Relaxed surfaces of KTiO4H3 (P1)

Miller indices refer to the conventional cell with roughly a = 6.7 Å, b = 7.2 Å, c = 11.0 Å, alpha = 79.9°, beta = 77.9°, gamma = 62.8°. A slab's termination, or an adsorbate's site, needn't be the most stable one. Unless it was free, the lattice is the bulk crystal's, which may come from another functional.

A (010) slab (24 H, 8 K, 32 O and 8 Ti atoms), relaxed in r2SCAN with the first 27 atoms held:
72
Lattice="6.5826 0 0 -2.2642 10.7077 0 0 0 27.9112" pbc="T T F"
Ti 4.466 9.964 11.657
O 0.323 3.258 11.838
O -0.592 8.524 12.094
H 0.788 6.08 12.198
H 2.542 0.751 12.319
H 4.112 0.79 12.31
H 3.119 5.666 12.821
O 3.33 0.736 12.914
O 4.368 4.439 12.952
H -0.733 8.106 12.967
O 2.354 6.222 13.104
O 4.032 9.896 13.495
H 6.405 0.086 13.884
K 2.009 3.392 13.86
K 1.561 8.867 13.901
H 2.647 6.502 14.01
H 3.753 1.466 14.414
O -0.801 7.296 14.644
O 0.026 1.521 14.86
H 4.821 7.254 14.89
H 5.659 1.68 15.082
O 4.012 1.888 15.261
O 3.226 7.164 15.428
H -0.294 7.519 15.459
H 0.57 1.835 15.636
K 5.287 4.599 15.578
K 4.466 9.572 16.154
H 0.076 2.586 8.301
H -0.72 7.784 8.252
O 3.339 1.736 8.497
H 2.388 1.918 8.627
O 2.398 7.022 8.625
H 1.468 7.293 8.739
O 0.663 2.288 9.002
O -0.205 7.719 9.062
H 3.826 2.239 9.182
H 2.907 7.511 9.293
K 1.169 10.089 9.732
K 2.217 4.593 9.858
O 4.882 3.017 10.379
O 4.459 5.815 10.473
O 4.05 8.563 10.475
Ti -1.175 7.294 10.631
Ti -0.179 1.961 10.693
O 1.278 0.552 11.146
O 5.358 0.444 11.178
O 0.103 5.973 11.505
Ti 5.348 4.429 11.559
O 1.186 5.25 16.423
O 1.648 2.498 16.542
O 0.78 8.143 16.619
Ti 2.242 6.694 16.804
Ti 3.157 1.484 16.94
O 2.329 10.707 17.358
O -0.191 10.701 17.523
Ti 2.033 4.015 17.703
O 3.289 5.47 17.781
Ti 1.15 9.441 17.853
O 3.605 2.724 18.104
O 2.62 8.017 18.395
H 0.803 0.13 18.646
H 3.582 10.673 18.625
H 4.639 5.304 18.882
O 0.974 4.036 19.043
H 2.3 7.595 19.2
O -2.237 10.705 19.247
H -0.41 5.02 19.283
O 5.308 5.381 19.605
K 5.613 2.539 19.725
O 0.641 9.227 19.716
K 4.898 7.96 19.824
H 0.258 10.042 20.055

A (010) slab (24 H, 8 K, 32 O and 8 Ti atoms), relaxed in r2SCAN with the first 27 atoms held:
72
Lattice="6.5826 0 0 -2.2642 10.7077 0 0 0 27.6156" pbc="T T F"
O -0.592 8.524 11.69
H 0.788 6.08 11.794
H 2.542 0.751 11.916
H 4.112 0.79 11.906
H 3.119 5.666 12.417
O 3.33 0.736 12.51
O 4.368 4.439 12.548
H -0.733 8.106 12.563
O 2.354 6.222 12.7
O 4.032 9.896 13.091
H 6.405 0.086 13.48
K 2.009 3.392 13.456
K 1.561 8.867 13.497
H 2.647 6.502 13.606
H 3.753 1.466 14.01
O -0.801 7.296 14.24
O 0.026 1.521 14.456
H 4.821 7.254 14.486
H 5.659 1.68 14.678
O 4.012 1.888 14.857
O 3.226 7.164 15.024
H -0.294 7.519 15.055
H 0.57 1.835 15.232
K 5.287 4.599 15.174
K 4.466 9.572 15.751
O 1.641 2.495 16.204
O 1.253 5.263 16.161
H 0.195 2.624 7.986
O 2.949 3.785 8.058
O 2.035 9.283 8.192
H 2.168 3.286 8.37
K 2.425 6.395 8.468
H 1.272 8.723 8.48
O 0.752 2.199 8.645
H 3.642 3.676 8.737
H 2.755 9.146 8.837
K 3.238 0.908 8.879
O 0.08 7.576 8.853
O 4.941 3.006 9.904
O 4.176 8.697 9.941
O 4.513 5.79 9.963
Ti -1.012 7.325 10.118
Ti -0.141 2.003 10.341
O 1.328 0.608 10.809
O 5.378 0.494 10.853
Ti 5.296 4.481 11.073
O 0.002 5.969 11.248
Ti -2.085 9.979 11.181
O 0.267 3.26 11.541
Ti 2.3 6.786 16.407
O 0.856 8.087 16.435
Ti 3.226 1.493 16.487
O 4.665 0.099 16.942
O -0.11 10.674 17.225
Ti 2.051 3.957 17.293
O 3.433 5.447 17.44
Ti 1.294 9.528 17.511
O 3.71 2.782 17.598
O 3.028 8.14 17.858
H 4.11 5.209 18.102
K 6.182 1.802 18.274
H -1.214 10.27 18.471
K -0.93 7.316 18.561
O 1.05 3.903 18.694
H 2.772 7.839 18.739
H 3.994 9.582 18.714
H -0.243 4.481 19.134
O -1.854 10.017 19.18
O 1.025 9.094 19.347
O 5.418 4.899 19.367
H 0.488 9.658 19.909
H 4.994 4.324 20.006

A (100) slab (24 H, 8 K, 32 O and 8 Ti atoms), relaxed in r2SCAN with the first 29 atoms held:
72
Lattice="7.0813 0 0 1.8003 10.7954 0 0 0 28.2323" pbc="T T F"
Ti 6.974 9.532 12.152
O 7.527 2.841 12.325
Ti 6.041 4.215 12.338
O 8.094 8.162 12.268
O 7.535 5.539 12.68
O 6.338 0.256 12.925
K 3.576 7.956 12.85
H 1.354 5.404 13.032
H 0.852 0.046 13.524
K 3.025 2.523 13.451
O 5.854 9.488 13.687
H 5.015 9.992 13.766
O 1.747 0.076 13.94
O 5.269 4.187 13.898
H 3.794 4.968 13.913
O 2.878 5.338 14.015
H 3.027 6.025 14.708
H 1.58 0.215 14.906
K 6.326 1.883 15.097
K 6.546 6.951 15.157
H 6.485 9.934 15.166
O 3.815 7.372 15.513
H 5.539 4.388 15.551
O 3.76 1.898 15.98
H 4.091 0.975 16.065
O 6.747 10.247 16.066
H 7.665 9.897 16.248
O 1.224 0.86 16.449
O 5.772 4.509 16.508
H 6.016 7.152 8.351
O 5.176 7.537 8.633
H 0.372 0.884 9.311
O 2.089 9.066 9.32
H 1.652 8.185 9.403
K 4.612 10.169 9.496
H 5.402 7.795 9.562
K 3.309 5.659 9.702
H 8.511 9.653 9.729
O 7.91 6.656 9.82
O 0.722 1.206 10.148
H 2.103 2.374 10.209
O 2.671 3.128 10.471
O 7.096 10.759 10.64
H 3.568 2.809 10.744
O 5.848 8.385 11.107
O 5.49 5.609 11.273
Ti 7.001 6.84 11.256
Ti 6.308 1.288 11.446
O 5.116 2.687 11.499
H 1.165 3.135 11.743
H 6.718 4.237 16.618
O 1.463 6.453 16.904
O 1.819 9.241 16.892
Ti 2.949 7.705 16.981
O 1.125 3.542 17.114
Ti 2.368 2.16 17.275
H 4.192 4.055 17.521
Ti 2.94 10.437 17.882
O 4.047 9.035 17.984
O 3.487 3.707 18.095
Ti 1.926 5.082 18.054
O 3.429 6.393 18.399
K 6.595 9.064 18.607
O 2.296 1.08 18.68
H 4.289 6.369 18.854
K 6.227 3.061 19.016
O 8.661 10.767 19.235
O 0.886 5.067 19.415
H 6.767 6.006 19.626
O 5.935 6.588 19.739
H 0.21 0.241 20.052
H 5.745 6.572 20.68

A (110) slab (24 H, 8 K, 32 O and 8 Ti atoms), relaxed in r2SCAN with the first 28 atoms held:
72
Lattice="7.0439 0 0 -0.3061 10.9402 0 0 0 27.2038" pbc="T T F"
H 6.138 1.413 11.731
O 3.015 1.183 11.82
O 3.574 9.289 11.792
O 3.243 6.6 11.933
H 0.083 10.675 11.936
O 3.859 3.953 12.083
H -0.086 5.041 12.141
H 4.725 4.358 12.292
K 0.491 7.752 12.379
O 6.809 0.069 12.625
K 1.037 2.731 12.848
O 6.295 5.181 12.866
H 3.482 6.621 12.878
H 3.454 1.25 13.478
H -0.128 10.826 13.516
H 6.766 5.081 13.726
K 4.574 9.535 14.219
O 3.617 1.432 14.435
O 3.551 6.808 14.683
H 2.718 1.517 14.84
K 4.439 4.079 14.852
O 0.192 10.411 15.016
H 2.985 7.495 15.111
O 0.142 7.62 15.167
O 1.179 2.051 15.36
O 0.187 4.708 15.369
H 4.197 6.613 15.41
H 4.697 0.836 15.634
H 6.016 10.547 7.892
O 6.528 0.181 8.633
O 6.337 5.122 8.921
K 0.887 7.566 8.887
H 5.618 0.35 9.045
K 0.526 2.702 9.139
H 5.464 5.523 9.05
O 3.195 9.047 9.328
O 3.314 6.264 9.504
O 4.222 0.735 9.655
O 3.054 3.373 9.771
H 6.797 5.2 9.788
H 0.32 10.384 9.924
O 5.723 7.734 10.419
Ti 4.022 7.797 10.498
O 0.955 10.142 10.625
Ti 2.865 10.373 10.558
Ti 2.801 5.006 10.714
Ti 4.052 2.202 10.791
O 1.06 4.986 10.992
O 5.911 2.264 11.296
O 2.632 8.967 16.026
Ti 0.935 9.117 16.144
O 5.278 0.476 16.346
Ti 0.127 0.79 16.324
Ti -0.161 6.292 16.385
Ti 1.026 3.495 16.533
O 5.173 6.136 16.778
O 2.862 3.432 17.092
H 3.003 2.515 17.41
H 4.061 0.7 17.522
O 6.956 2.474 17.463
O 0.614 10.609 17.465
O 0.271 7.881 17.655
K 4.64 9.055 17.705
O 0.84 5.222 17.766
H 4.094 6.373 17.877
H 2.583 0.427 18.004
O 3.415 0.884 18.244
H 1.665 5.545 18.156
H 0.865 7.765 18.399
K 5.054 3.833 18.468
O 3.411 6.559 18.613
H 3.893 6.536 19.443

A (210) slab (48 H, 16 K, 64 O and 16 Ti atoms), relaxed in r2SCAN with the first 58 atoms held:
144
Lattice="10.9445 0 0 -0.9678 12.4602 0 0 0 28.4884" pbc="T T F"
Ti 6.734 4.592 11.904
K 6.571 0.537 11.958
H 3.877 1.226 12.044
H 0.273 2.233 12.101
Ti 1.152 4.461 12.225
K 0.568 12.423 12.189
K 1.821 8.448 12.399
O 10.142 9.435 12.437
Ti 9.384 5.416 12.51
O 9.855 1.261 12.606
O 4.574 9.247 12.619
Ti 3.987 5.542 12.654
O 4.035 1.481 12.99
H 9.516 7.942 13.017
H 4.36 8.345 12.973
H 9.661 0.491 13.212
H 3.257 3.16 13.208
O 8.217 4.289 13.226
H -0.693 10.047 13.208
H 5.276 9.537 13.25
O 2.876 4.035 13.423
O 9.156 7.098 13.366
H 3.922 0.671 13.541
O 5.539 4.585 13.537
O 0.131 4.975 13.61
O 3.832 6.934 13.69
O 6.734 9.415 14.22
H 5.553 3.94 14.269
O -0.115 11.165 14.367
O 8.269 11.991 14.405
O 5.48 12.036 14.598
O 2.568 11.976 14.794
K 8.436 2.284 14.924
H 0.186 3.824 14.883
H 9.701 7.292 14.932
O 1.325 8.88 15.024
Ti 6.931 10.853 15.124
K 6.768 6.799 15.178
H 4.074 7.488 15.264
H 0.47 8.494 15.321
K 1.733 6.224 15.409
Ti 1.349 10.723 15.445
K 2.986 2.25 15.619
O 0.363 3.237 15.657
Ti 9.581 11.678 15.73
O 5.738 3.049 15.839
O 10.052 7.523 15.826
Ti 4.184 11.804 15.874
H 10.681 1.743 16.237
H 5.525 2.147 16.193
O 4.232 7.743 16.21
H 0.472 3.849 16.427
H 9.858 6.753 16.432
H 3.454 9.422 16.428
O 8.414 10.551 16.446
H 6.441 3.339 16.47
O 10.321 0.899 16.586
O 3.073 10.297 16.643
K 6.206 1.085 7.128
H -0.585 8.63 7.638
O 9.442 10.912 7.951
O 6.832 11.819 8.122
H 10.004 4.584 8.297
O 4.096 11.634 8.266
O 1.177 11.788 8.442
O -0.078 8.599 8.458
O 5.506 8.985 8.633
O -0.293 3.991 8.701
O 8.999 6.426 8.769
H 9.512 7.255 8.81
K 6.249 6.478 8.917
O 4.993 2.567 8.981
Ti -0.034 10.519 8.957
Ti 5.599 10.655 9.057
K 1.191 1.717 9.183
K 1.185 6.385 9.216
H 4.235 8.262 9.209
Ti 8.271 11.605 9.244
H 4.434 1.921 9.469
Ti 2.76 11.635 9.499
O 3.473 7.7 9.58
H 8.904 1.663 9.681
H 5.6 2.878 9.701
H 10.547 4.23 9.663
H 8.812 6.162 9.709
O 9.51 0.946 9.893
H 2.293 9.224 9.906
O 1.746 9.988 10.162
H 3.852 7.171 10.299
O 7.135 10.657 10.298
O 3.569 0.649 10.433
O 9.996 11.091 10.396
O 4.36 10.89 10.6
O 6.634 3.158 10.997
O -0.289 4.983 11.14
O 8.056 5.771 11.177
H 4.368 10.22 11.316
O 5.268 5.785 11.354
O 2.376 5.718 11.594
H 10.004 10.03 11.648
H 9.644 1.014 11.679
O 1.112 2.627 11.775
K 7.303 8.531 11.776
H 4.083 6.938 16.766
O 5.752 10.87 16.769
O 0.33 11.249 16.828
O 5.013 0.725 16.916
O 7.969 3.183 17.35
H 5.792 10.296 17.548
O 1.02 4.907 17.593
O 6.614 5.706 17.624
O 9.381 5.867 17.605
O 3.692 5.826 17.967
K 8.408 8.374 18.099
K 7.9 0.726 18.213
H 10.562 1.456 18.208
H 0.465 10.18 18.205
Ti 8.111 4.63 18.259
H 5.239 0.118 18.466
O 2.409 2.734 18.525
H 1.478 2.478 18.68
Ti 2.498 4.633 18.793
K 2.544 0.062 18.927
Ti -0.202 5.513 18.895
K 3.026 8.347 18.909
Ti 5.366 5.726 18.964
O 10.746 1.687 19.145
O 0.712 9.822 19.088
H 0.215 8.984 19.208
H 10.324 2.559 19.307
O 5.92 9.65 19.316
H 4.703 11.31 19.256
O 4.389 12.217 19.384
O 9.62 4.269 19.519
H 5.722 8.616 19.512
O -0.424 7.365 19.573
O 5.392 7.288 19.695
O 6.865 4.594 19.842
O 4.188 4.397 19.929
O 1.426 5.37 19.998
H 6.224 10.005 20.157
H 4.561 3.587 20.28
H -0.019 7.366 20.448
H 7.208 4.641 20.736
